Relaxed surfaces of MgY3Zn4 (P4/mmm)

Miller indices refer to the conventional cell with roughly a = 3.5 Å, c = 13.2 Å. A slab's termination, or an adsorbate's site, needn't be the most stable one. Unless it was free, the lattice is the bulk crystal's, which may come from another functional.

A (104) slab (5 Mg, 15 Y and 20 Zn atoms), relaxed in r2SCAN+rVV10:
40
Lattice="3.4629 0 0 0 19.7185 0 0 0 25.5071" pbc="T T F"
Y 0 7.513 7.6
Zn 1.731 4.935 7.708
Y 0 2.381 7.774
Zn 1.731 9.999 7.81
Y 0 12.537 7.783
Zn 1.731 19.477 7.871
Mg 0 17.067 8.087
Zn 1.731 14.859 8.343
Zn 1.731 7.515 10.042
Zn 1.731 2.511 10.244
Y 0 5.014 10.175
Y 0 10.033 10.28
Zn 1.731 12.562 10.315
Zn 1.731 17.108 10.342
Y 0 19.677 10.3
Mg 0 14.811 10.545
Zn 1.731 5.022 12.649
Y 0 7.54 12.625
Zn 1.731 10.091 12.729
Y 0 2.561 12.754
Mg 0 12.421 12.754
Zn 1.731 14.75 12.778
Zn 1.731 0.101 12.858
Y 0 17.301 12.882
Mg 0 10.03 14.962
Y 0 5.164 15.207
Zn 1.731 7.734 15.166
Zn 1.731 12.279 15.193
Y 0 14.808 15.228
Y 0 0.109 15.332
Zn 1.731 2.612 15.263
Zn 1.731 17.326 15.465
Zn 1.731 9.982 17.164
Mg 0 7.774 17.42
Zn 1.731 5.364 17.637
Y 0 2.742 17.733
Y 0 12.304 17.724
Zn 1.731 14.843 17.697
Zn 1.731 0.188 17.799
Y 0 17.328 17.908

A (105) slab (5 Mg, 15 Y and 20 Zn atoms), relaxed in r2SCAN+rVV10 with the first 15 atoms held:
40
Lattice="3.4629 0 0 0 22.2878 0 0 0 26.1227" pbc="T T F"
Zn 1.731 9.568 11.205
Y 0 12.08 11.555
Zn 1.731 14.614 11.931
Mg 0 16.907 12.011
Zn 1.731 19.201 12.091
Y 0 21.734 12.467
Zn 1.731 1.959 12.817
Y 0 4.418 13.101
Zn 1.731 6.878 13.386
Y 0 9.39 13.736
Zn 1.731 11.924 14.112
Mg 0 14.217 14.191
Zn 1.731 16.511 14.271
Y 0 19.044 14.647
Zn 1.731 21.557 14.997
Mg 0 0.05 7.862
Zn 1.731 2.39 7.86
Y 0 4.938 8.115
Zn 1.731 7.423 8.485
Y 0 9.924 8.739
Zn 1.731 12.394 9.136
Y 0 14.867 9.336
Zn 1.731 17.238 9.838
Mg 0 19.492 9.785
Zn 1.731 21.824 9.978
Y 0 2.199 10.32
Zn 1.731 4.683 10.592
Y 0 7.144 10.946
Y 0 1.705 15.262
Zn 1.731 4.214 15.638
Y 0 6.72 15.977
Zn 1.731 9.207 16.254
Mg 0 11.624 16.337
Zn 1.731 13.857 16.368
Y 0 16.237 16.865
Zn 1.731 18.708 17.055
Y 0 21.184 17.453
Zn 1.731 1.384 17.699
Y 0 3.892 18.052
Zn 1.731 6.415 18.35

A (118) slab (8 Mg, 24 Y and 32 Zn atoms), relaxed in r2SCAN+rVV10:
64
Lattice="4.8973 0 0 0 24.0975 0 0 0 25.6858" pbc="T T F"
Y 0 2.085 7.795
Y 0 8.309 7.863
Zn 0 5.081 7.969
Y 0 14.403 8.022
Zn 0 22.931 7.964
Zn 0 11.266 8.152
Mg 0 20.039 8.187
Zn 0 17.24 8.688
Zn 2.449 3.268 8.951
Zn 2.449 9.39 9.008
Zn 2.449 21.281 9.035
Y 2.449 6.238 9.137
Y 2.449 0.143 9.225
Mg 2.449 18.36 9.215
Y 2.449 12.339 9.287
Zn 2.449 15.478 9.313
Y 0 4.042 10.662
Zn 0 7.063 10.681
Y 0 22.067 10.688
Zn 0 1.006 10.76
Y 0 10.151 10.828
Zn 0 18.853 10.785
Zn 0 13.129 10.937
Mg 0 15.895 11.001
Zn 2.449 17.169 11.851
Zn 2.449 5.254 11.97
Y 2.449 2.175 12.12
Y 2.449 8.247 12.105
Zn 2.449 11.466 12.111
Mg 2.449 14.256 12.089
Y 2.449 20.152 12.124
Zn 2.449 23.274 12.063
Y 0 0.027 13.566
Zn 0 3.025 13.623
Y 0 6.147 13.561
Mg 0 12.043 13.597
Zn 0 14.833 13.575
Y 0 18.052 13.581
Zn 0 21.044 13.716
Zn 0 9.13 13.835
Mg 2.449 10.404 14.685
Zn 2.449 13.17 14.749
Zn 2.449 1.195 14.926
Zn 2.449 7.446 14.901
Y 2.449 16.147 14.857
Y 2.449 4.232 14.998
Zn 2.449 19.235 15.005
Y 2.449 22.256 15.024
Zn 0 10.82 16.373
Y 0 13.96 16.399
Y 0 2.058 16.461
Mg 0 7.938 16.47
Y 0 20.061 16.549
Zn 0 5.018 16.651
Zn 0 16.909 16.678
Zn 0 23.031 16.735
Zn 2.449 9.059 16.998
Mg 2.449 6.26 17.499
Zn 2.449 15.033 17.534
Zn 2.449 3.368 17.722
Y 2.449 11.896 17.664
Zn 2.449 21.218 17.717
Y 2.449 17.99 17.823
Y 2.449 0.117 17.891

A (105) slab (10 Mg, 30 Y and 40 Zn atoms), relaxed in r2SCAN+rVV10 with the first 30 atoms held:
80
Lattice="3.4629 0 0 0 44.5757 0 0 0 26.2024" pbc="T T F"
Zn 1.731 9.568 11.205
Zn 1.731 31.856 11.205
Y 0 12.08 11.555
Y 0 34.368 11.555
Zn 1.731 14.614 11.931
Zn 1.731 36.902 11.931
Mg 0 16.907 12.011
Mg 0 39.195 12.011
Zn 1.731 19.201 12.091
Zn 1.731 41.489 12.091
Y 0 21.734 12.467
Y 0 44.022 12.467
Zn 1.731 1.959 12.817
Zn 1.731 24.247 12.817
Y 0 4.418 13.101
Y 0 26.706 13.101
Zn 1.731 6.878 13.386
Zn 1.731 29.165 13.386
Y 0 9.39 13.736
Y 0 31.678 13.736
Zn 1.731 11.924 14.112
Zn 1.731 34.212 14.112
Mg 0 14.217 14.191
Mg 0 36.505 14.191
Zn 1.731 16.511 14.271
Zn 1.731 38.798 14.271
Y 0 19.044 14.647
Y 0 41.332 14.647
Zn 1.731 21.557 14.997
Zn 1.731 43.845 14.997
Zn 1.731 2.372 7.849
Mg 0 0.006 7.877
Zn 1.731 24.71 7.865
Y 0 4.922 8.127
Y 0 27.245 8.149
Zn 1.731 7.418 8.48
Zn 1.731 29.745 8.503
Y 0 9.921 8.743
Y 0 32.229 8.743
Zn 1.731 12.398 9.139
Zn 1.731 34.697 9.141
Y 0 14.878 9.34
Y 0 37.162 9.335
Zn 1.731 17.265 9.83
Zn 1.731 39.523 9.845
Mg 0 41.766 9.777
Mg 0 19.505 9.868
Zn 1.731 21.937 9.949
Zn 1.731 44.074 9.98
Y 0 24.422 10.239
Y 0 2.177 10.307
Zn 1.731 4.662 10.599
Zn 1.731 26.923 10.569
Y 0 7.133 10.935
Y 0 29.427 10.952
Y 0 1.703 15.268
Y 0 23.985 15.251
Zn 1.731 4.175 15.604
Zn 1.731 26.489 15.633
Y 0 6.66 15.895
Y 0 28.99 15.963
Zn 1.731 9.338 16.222
Zn 1.731 31.476 16.253
Mg 0 33.907 16.334
Mg 0 11.646 16.425
Zn 1.731 13.889 16.357
Zn 1.731 36.147 16.372
Y 0 16.25 16.867
Y 0 38.535 16.862
Zn 1.731 18.716 17.061
Zn 1.731 41.014 17.063
Y 0 21.183 17.46
Y 0 43.491 17.46
Zn 1.731 1.419 17.722
Zn 1.731 23.667 17.7
Y 0 3.915 18.075
Y 0 26.168 18.053
Mg 0 8.83 18.325
Zn 1.731 28.702 18.337
Zn 1.731 6.464 18.353

A (106) slab (6 Mg, 18 Y and 24 Zn atoms), relaxed in r2SCAN+rVV10 with the first 20 atoms held:
48
Lattice="3.4629 0 0 0 25.0731 0 0 0 28.589" pbc="T T F"
Y 0 21.233 12.121
Y 0 8.825 12.312
Zn 1.731 23.706 12.689
Zn 1.731 11.317 12.907
Y 0 1.058 13.186
Mg 0 13.594 13.186
Zn 1.731 15.872 13.465
Zn 1.731 3.483 13.683
Y 0 18.363 14.06
Y 0 5.956 14.25
Zn 1.731 20.836 14.627
Zn 1.731 8.447 14.845
Mg 0 10.725 15.124
Y 0 23.261 15.124
Zn 1.731 13.003 15.403
Zn 1.731 0.613 15.621
Y 0 15.494 15.998
Y 0 3.086 16.189
Zn 1.731 17.966 16.565
Zn 1.731 5.577 16.784
Zn 1.731 24.552 7.888
Y 0 2.04 8.304
Zn 1.731 4.487 8.892
Y 0 6.957 9.267
Zn 1.731 21.87 9.656
Zn 1.731 9.36 9.945
Y 0 24.196 10.228
Y 0 11.808 10.35
Zn 1.731 1.612 10.713
Zn 1.731 14.133 11.05
Y 0 4.013 11.304
Mg 0 16.349 11.271
Zn 1.731 18.729 11.592
Zn 1.731 6.424 11.672
Y 0 20.359 17.037
Mg 0 7.916 17.125
Zn 1.731 10.18 17.26
Zn 1.731 22.768 17.583
Y 0 12.513 17.956
Y 0 0.15 18.063
Zn 1.731 14.967 18.378
Zn 1.731 2.697 18.662
Mg 0 4.929 18.961
Y 0 17.4 18.985
Zn 1.731 19.883 19.462
Y 0 22.334 20.047
Zn 1.731 24.861 20.505
Mg 0 2.106 20.729

A (001) slab (1 Mg, 3 Y and 4 Zn atoms), relaxed in r2SCAN+rVV10 with the first 3 atoms held:
8
Lattice="3.4629 0 0 0 3.4629 0 0 0 27.8278" pbc="T T F"
Zn 1.731 1.731 12.898
Y 0 0 14.667
Zn 1.731 1.731 16.436
Mg 0 0 7.716
Zn 1.731 1.731 9.132
Y 0 0 11.069
Y 0 0 18.316
Zn 1.731 1.731 20.084
